Relaxed structures: AlAs0.875P0.125/Al0.875Ga0.125P0.625Sb0.375 on GaAs(001)

Each layer is strained to the substrate's lattice, and an alloy is one quasirandom cell.

Bulk Al0.875Ga0.125P0.625Sb0.375, strained in its (001) plane (14 Al, 2 Ga, 10 P and 6 Sb atoms), relaxed in r2SCAN+rVV10:
32
Lattice="7.9917 0 0 0 7.9917 0 0 0 11.5393" pbc="T T T"
Al 3.991 3.803 0.528
Al 0.01 4.016 0.713
Al 4.001 0.151 0.826
Al 7.988 0.021 0.997
Sb 5.933 3.964 2.24
P 2.053 0.069 2.255
P 5.942 0.066 2.269
Sb 2.066 3.957 2.253
Al 2.173 6.151 3.649
Ga 5.829 6.136 3.652
Al 2.006 1.869 3.812
Ga 5.988 1.89 3.8
P 7.99 1.943 5.131
P 3.999 1.96 5.132
P 3.995 6.04 5.14
Sb 7.988 6.014 5.107
Al 3.996 3.983 6.431
Al 4.001 0.014 6.482
Al 7.984 0.136 6.624
Al 7.986 3.828 6.568
P 2.043 0.045 7.84
P 5.946 0.045 7.849
P 2.042 3.941 7.846
P 5.946 3.939 7.848
Al 2.01 6.009 9.088
Al 5.983 6.006 9.089
Al 2.142 1.967 9.245
Al 5.843 1.97 9.248
P 3.993 1.9 10.721
Sb 7.988 1.937 10.748
Sb 0 6.088 10.738
Sb 3.998 6.042 10.759

A superlattice of the two layers (44 Al, 21 As, 4 Ga, 18 P and 9 Sb atoms), relaxed in r2SCAN:
96
Lattice="7.9917 0 0 0 7.9917 0 0 0 34.2" pbc="T T T"
Al 4.039 3.991 0.64
Al 4.006 0.012 0.703
Al 7.939 3.86 0.733
Al 7.983 0.111 0.801
As 2.023 0.02 2.144
As 2.016 3.973 2.069
P 5.967 3.969 2.082
As 5.968 0.018 2.16
Al 2.02 2.015 3.548
Al 5.966 2.053 3.517
Al 5.993 5.933 3.469
Al 1.995 5.975 3.499
As 7.982 2.013 4.933
As 4.001 5.977 4.908
As 7.983 5.978 4.907
As 4.001 2.012 4.966
Al 4 7.978 6.34
Al 7.984 7.98 6.338
Al -0.001 4.007 6.357
Al 3.993 4.008 6.359
As 2 4.009 7.769
As 5.988 4.009 7.767
As 2 7.978 7.771
As 5.988 7.978 7.77
Al 1.999 2.009 9.173
Al 5.991 2.004 9.164
Al 2.039 5.982 9.215
Al 5.951 5.988 9.205
As 4.001 2.02 10.588
As 7.984 2.02 10.586
P 4.002 5.975 10.587
As 7.985 5.971 10.578
Al 3.998 7.95 11.921
Al 7.988 7.983 11.949
Al 4.035 4.04 12.008
Al 7.95 4.004 12.041
As 2.002 7.979 13.334
As 5.988 7.98 13.337
As 2.003 4.012 13.419
P 5.987 4.012 13.412
Al 5.998 2.005 14.731
Al 1.992 1.96 14.771
Al 2 6.037 14.812
Al 5.992 5.994 14.77
As 4.007 1.923 16.144
As 7.979 1.938 16.191
As 4.009 6.062 16.217
As 7.98 6.071 16.213
Al 3.989 3.961 17.449
Al 0.006 4.001 17.489
Al 4.012 0.039 17.729
Al 7.978 0.011 17.763
P 2.02 0.04 19.087
P 5.974 0.033 19.118
Sb 2.017 3.971 19.103
Sb 5.974 3.977 19.092
Al 2.141 6.149 20.514
Ga 5.874 6.127 20.527
Al 2.001 1.858 20.632
Ga 5.991 1.881 20.624
P -0.001 1.938 21.97
P 3.997 1.955 21.956
Sb 0.006 6.014 22.009
P 3.998 6.037 21.97
Al 4.002 0.013 23.317
Al 3.996 3.978 23.267
Al 7.989 3.813 23.426
Al 7.986 0.149 23.486
P 2.051 0.049 24.689
P 5.941 0.049 24.699
P 2.047 3.936 24.693
P 5.942 3.935 24.695
Al 2.013 6.009 25.934
Al 5.98 6.006 25.938
Al 2.145 1.969 26.095
Al 5.843 1.971 26.1
Sb 0 1.946 27.599
P 3.993 1.901 27.569
Sb 3.996 6.041 27.609
Sb 0.002 6.092 27.585
Al 3.991 3.799 28.916
Al 0.014 4.025 29.107
Al 3.997 0.156 29.212
Al 0.003 0.027 29.384
P 5.94 0.075 30.644
Sb 2.073 3.956 30.646
Sb 5.93 3.963 30.626
P 2.058 0.076 30.654
Ga 5.823 6.147 32.023
Al 2.188 6.151 32.038
Al 2.007 1.877 32.22
Ga 5.987 1.888 32.189
P 7.981 1.944 33.533
P 4.008 1.959 33.545
P 4.008 6.047 33.54
Sb 7.984 6.022 33.454
